Relaxed point defects in Al2MgSiN4 (Pmn21)

Each is one defect in a periodic cell, named by the atoms that it adds and removes. Nearby atoms may have rearranged, and its site needn't be the most stable one. Unless it was free, the lattice is the bulk crystal's, which may come from another functional.

Mg in place of one Al atom (Al39Mg21N80Si20, charge -1), relaxed in r2SCAN:
160
Lattice="-12.6499 0 0 -6.325 -5.3306 9.965 -6.325 10.6612 4.9825" pbc="T T T"
N -14.058 1.78 1.888
N -7.721 1.787 1.879
N -4.921 1.785 1.881
N -11.24 1.775 2.012
N -12.651 -0.763 2.08
N -6.324 -0.758 2.063
Mg -9.488 0.854 2.42
Mg -3.161 0.858 2.433
Si -12.646 0.957 2.527
Si -6.326 0.956 2.499
Al -11.072 3.548 2.492
Al -14.223 3.552 2.485
Al -7.903 3.561 2.477
Al -4.752 3.559 2.485
N -6.328 1.081 4.246
N -12.643 6.396 4.247
N -6.321 6.414 4.248
N -12.681 1.062 4.282
N -14.417 -1.787 4.362
N -10.89 -1.782 4.366
N -8.087 -1.783 4.357
N -4.569 -1.785 4.365
N -14.415 3.542 4.374
N -4.57 3.543 4.371
N -10.891 3.561 4.387
N -8.086 3.551 4.368
N -14.391 8.827 4.366
N -17.205 8.875 4.363
N -10.896 8.874 4.365
N -8.091 8.875 4.368
N -15.823 0.757 4.556
N -9.482 0.755 4.562
N -15.812 6.079 4.56
N -9.483 6.091 4.558
Mg -12.657 -0.872 4.931
Mg -6.331 -0.864 4.922
Al -11.068 1.766 4.948
Mg -12.651 4.457 4.926
Mg -6.327 4.469 4.924
Mg -12.66 9.804 4.918
Mg -6.322 9.813 4.933
Si -15.816 -0.956 4.986
Si -9.487 -0.953 4.988
Al -14.253 1.763 4.988
Al -7.92 1.771 4.972
Al -4.741 1.766 4.977
Si -15.816 4.37 4.991
Si -9.488 4.379 4.995
Al -17.38 7.108 4.973
Al -14.23 7.078 4.977
Al -11.059 7.098 4.971
Al -7.914 7.105 4.972
Si -15.779 9.697 4.976
Si -9.494 9.707 4.989
N -15.81 -1.083 6.725
N -9.493 -1.084 6.735
N -15.815 4.245 6.738
N -9.483 4.256 6.742
N -15.806 9.561 6.731
N -9.489 9.573 6.737
N -7.741 -3.542 6.827
N -11.25 1.783 6.849
N -14.048 -3.545 6.854
N -11.244 -3.545 6.853
N -4.932 -3.545 6.877
N -17.573 1.781 6.861
N -14.062 1.784 6.871
N -7.732 1.791 6.857
N -17.574 7.111 6.857
N -14.05 7.101 6.862
N -11.247 7.111 6.854
N -7.727 7.111 6.857
N -6.343 -0.749 7.03
N -18.973 4.572 7.048
N -12.653 -0.758 7.054
N -12.65 4.57 7.05
Mg -15.817 0.851 7.437
Mg -9.491 0.861 7.407
Mg -15.816 6.192 7.413
Mg -9.488 6.197 7.422
Al -17.41 -1.753 7.479
Al -14.23 -1.772 7.473
Al -11.08 -1.771 7.467
Al -7.899 -1.778 7.461
Si -12.651 0.956 7.478
Si -6.332 0.955 7.478
Al -17.403 3.556 7.47
Al -14.224 3.559 7.47
Al -11.074 3.556 7.458
Al -7.897 3.562 7.468
Si -18.975 6.285 7.48
Si -12.645 6.282 7.483
Al -17.4 8.893 7.461
Al -14.223 8.885 7.458
Al -11.079 8.887 7.464
Al -7.894 8.891 7.464
N -6.442 -4.304 9.19
N -12.632 -4.241 9.222
N -18.978 1.096 9.224
N -12.643 1.092 9.227
N -18.977 6.414 9.226
N -12.646 6.416 9.225
N -8.093 -1.782 9.348
N -17.225 -1.642 9.313
N -10.885 3.548 9.343
N -8.082 3.553 9.35
N -14.411 -1.778 9.354
N -10.895 -1.778 9.354
N -17.214 3.554 9.353
N -14.404 3.563 9.352
N -15.688 -4.64 9.504
N -9.512 -4.575 9.547
N -9.484 0.762 9.537
N -15.818 6.091 9.529
N -9.492 6.092 9.542
N -15.786 0.795 9.556
Mg -17.378 -3.562 9.944
Mg -18.977 -0.858 9.913
Mg -12.658 -0.857 9.906
Mg -18.974 4.471 9.913
Mg -12.642 4.475 9.903
Al -14.243 7.104 9.944
Al -14.234 -3.568 9.951
Al -11.062 -3.557 9.961
Al -7.926 -3.571 9.961
Si -9.488 -0.952 9.97
Si -15.823 -0.931 9.966
Al -20.563 1.776 9.955
Al -17.379 1.771 9.956
Al -14.229 1.789 9.961
Al -11.054 1.775 9.956
Si -15.811 4.383 9.972
Si -9.486 4.379 9.972
Al -20.568 7.104 9.959
Al -17.385 7.105 9.954
Al -11.065 7.106 9.978
N -15.812 -1.073 11.722
N -9.489 -1.081 11.719
N -22.135 4.241 11.713
N -15.812 4.25 11.719
N -20.375 1.776 11.838
N -17.574 1.781 11.842
N -14.044 1.786 11.845
N -11.244 1.78 11.84
N -18.981 -0.762 12.04
N -12.647 -0.757 12.032
N -18.977 4.573 12.034
N -12.649 4.562 12.003
Mg -22.135 0.861 12.402
Mg -15.808 0.862 12.395
Al -17.404 3.557 12.446
Al -14.215 3.563 12.449
Al -11.08 3.563 12.447
Mg -22.135 6.189 12.422
Mg -15.809 6.198 12.407
Si -18.974 0.945 12.465
Si -12.646 0.954 12.466
Al -20.547 3.55 12.453
Si -18.972 6.288 12.463
Si -12.678 6.277 12.469

Al in place of one Si atom (Al41Mg20N80Si19, charge -1), relaxed in r2SCAN:
160
Lattice="-12.6499 0 0 -6.325 -5.3306 9.965 -6.325 10.6612 4.9825" pbc="T T T"
N -14.136 1.834 1.846
N -11.164 1.834 1.846
N -7.728 1.784 1.876
N -4.922 1.784 1.876
N -12.65 -0.876 2.046
N -6.325 -0.756 2.067
Mg -9.5 0.863 2.436
Mg -3.15 0.863 2.436
Al -12.65 0.944 2.495
Si -6.325 0.96 2.496
Al -14.238 3.555 2.478
Al -11.061 3.555 2.478
Al -7.901 3.563 2.481
Al -4.747 3.563 2.481
N -6.325 1.085 4.243
N -12.65 6.414 4.246
N -6.324 6.413 4.245
N -14.419 -1.795 4.368
N -10.88 -1.795 4.368
N -8.08 -1.784 4.366
N -4.569 -1.784 4.366
N -12.65 1.077 4.35
N -8.082 3.549 4.369
N -4.567 3.549 4.369
N -14.415 3.553 4.375
N -10.884 3.553 4.375
N -17.212 8.872 4.364
N -14.405 8.875 4.367
N -10.894 8.875 4.367
N -8.087 8.873 4.364
N -15.816 0.756 4.567
N -9.483 0.756 4.567
N -15.81 6.09 4.559
N -9.489 6.09 4.559
Mg -12.65 -0.857 4.909
Mg -6.325 -0.858 4.921
Mg -12.649 4.457 4.913
Mg -6.324 4.468 4.927
Mg -12.65 9.802 4.928
Si -15.811 -0.956 4.987
Si -9.488 -0.955 4.987
Al -14.225 1.767 4.986
Al -11.075 1.767 4.986
Al -7.918 1.77 4.973
Al -4.732 1.77 4.973
Si -15.811 4.376 4.991
Si -9.488 4.376 4.991
Al -17.383 7.099 4.979
Al -14.238 7.101 4.976
Al -11.061 7.101 4.976
Al -7.915 7.099 4.98
Si -15.812 9.707 4.987
Si -9.488 9.707 4.988
Mg -6.324 9.802 4.955
N -15.81 -1.086 6.734
N -9.49 -1.086 6.734
N -15.813 4.246 6.74
N -9.487 4.246 6.74
N -15.813 9.568 6.732
N -9.487 9.567 6.733
N -14.052 -3.549 6.859
N -11.248 -3.549 6.859
N -7.727 -3.544 6.858
N -4.923 -3.544 6.857
N -17.572 1.781 6.86
N -14.062 1.786 6.885
N -11.238 1.786 6.885
N -7.728 1.781 6.86
N -17.563 7.076 6.86
N -14.052 7.111 6.861
N -11.247 7.111 6.861
N -7.737 7.076 6.861
N -6.325 -0.757 7.041
N -12.65 4.571 7.049
N -12.65 -0.764 7.058
N -18.975 4.556 7.05
Mg -15.813 0.858 7.415
Mg -9.488 0.858 7.414
Mg -15.808 6.185 7.42
Mg -9.491 6.186 7.42
Al -17.4 -1.767 7.464
Al -14.22 -1.77 7.468
Al -11.079 -1.771 7.468
Al -7.899 -1.767 7.464
Si -12.65 0.954 7.48
Si -6.325 0.952 7.48
Al -17.4 3.555 7.466
Al -14.224 3.556 7.47
Al -11.076 3.557 7.47
Al -7.899 3.555 7.466
Si -18.975 6.268 7.48
Si -12.65 6.282 7.479
Al -17.416 8.867 7.458
Al -14.225 8.891 7.464
Al -11.074 8.891 7.464
Al -7.883 8.867 7.459
N -12.65 -4.246 9.227
N -6.325 -4.239 9.229
N -18.975 1.08 9.228
N -12.65 1.083 9.233
N -18.975 6.407 9.228
N -12.649 6.413 9.224
N -17.208 -1.766 9.338
N -8.091 -1.766 9.338
N -14.411 -1.782 9.353
N -10.888 -1.782 9.353
N -17.214 3.55 9.351
N -8.086 3.55 9.351
N -14.408 3.557 9.356
N -10.892 3.557 9.355
N -15.805 -4.58 9.521
N -9.495 -4.58 9.521
N -15.813 0.771 9.535
N -9.486 0.771 9.535
N -15.809 6.089 9.543
N -9.49 6.089 9.543
Mg -18.974 -0.873 9.92
Mg -12.649 -0.862 9.906
Mg -18.975 4.468 9.909
Mg -12.65 4.474 9.913
Al -14.245 -3.561 9.958
Al -11.054 -3.561 9.958
Al -17.374 -3.546 9.971
Al -7.926 -3.545 9.971
Si -15.811 -0.942 9.973
Si -9.488 -0.942 9.973
Al -20.564 1.772 9.958
Al -17.385 1.772 9.958
Al -14.239 1.776 9.954
Al -11.061 1.776 9.953
Si -15.812 4.378 9.976
Si -9.488 4.378 9.976
Al -20.564 7.102 9.957
Al -17.385 7.102 9.957
Al -14.236 7.104 9.959
Al -11.063 7.104 9.959
N -15.797 -1.046 11.719
N -9.502 -1.046 11.718
N -22.138 4.248 11.72
N -15.813 4.248 11.72
N -20.376 1.789 11.842
N -17.574 1.789 11.842
N -14.049 1.789 11.839
N -11.251 1.789 11.839
N -18.975 -0.751 12.038
N -12.65 -0.755 12.031
N -18.975 4.573 12.032
N -12.65 4.578 12.031
Mg -22.14 0.876 12.404
Mg -15.811 0.876 12.404
Mg -22.139 6.195 12.399
Mg -15.811 6.195 12.399
Si -18.975 0.952 12.464
Si -12.65 0.956 12.463
Al -20.548 3.561 12.45
Al -17.403 3.561 12.45
Al -14.219 3.563 12.452
Al -11.081 3.563 12.451
Si -18.975 6.286 12.464
Si -12.65 6.29 12.472
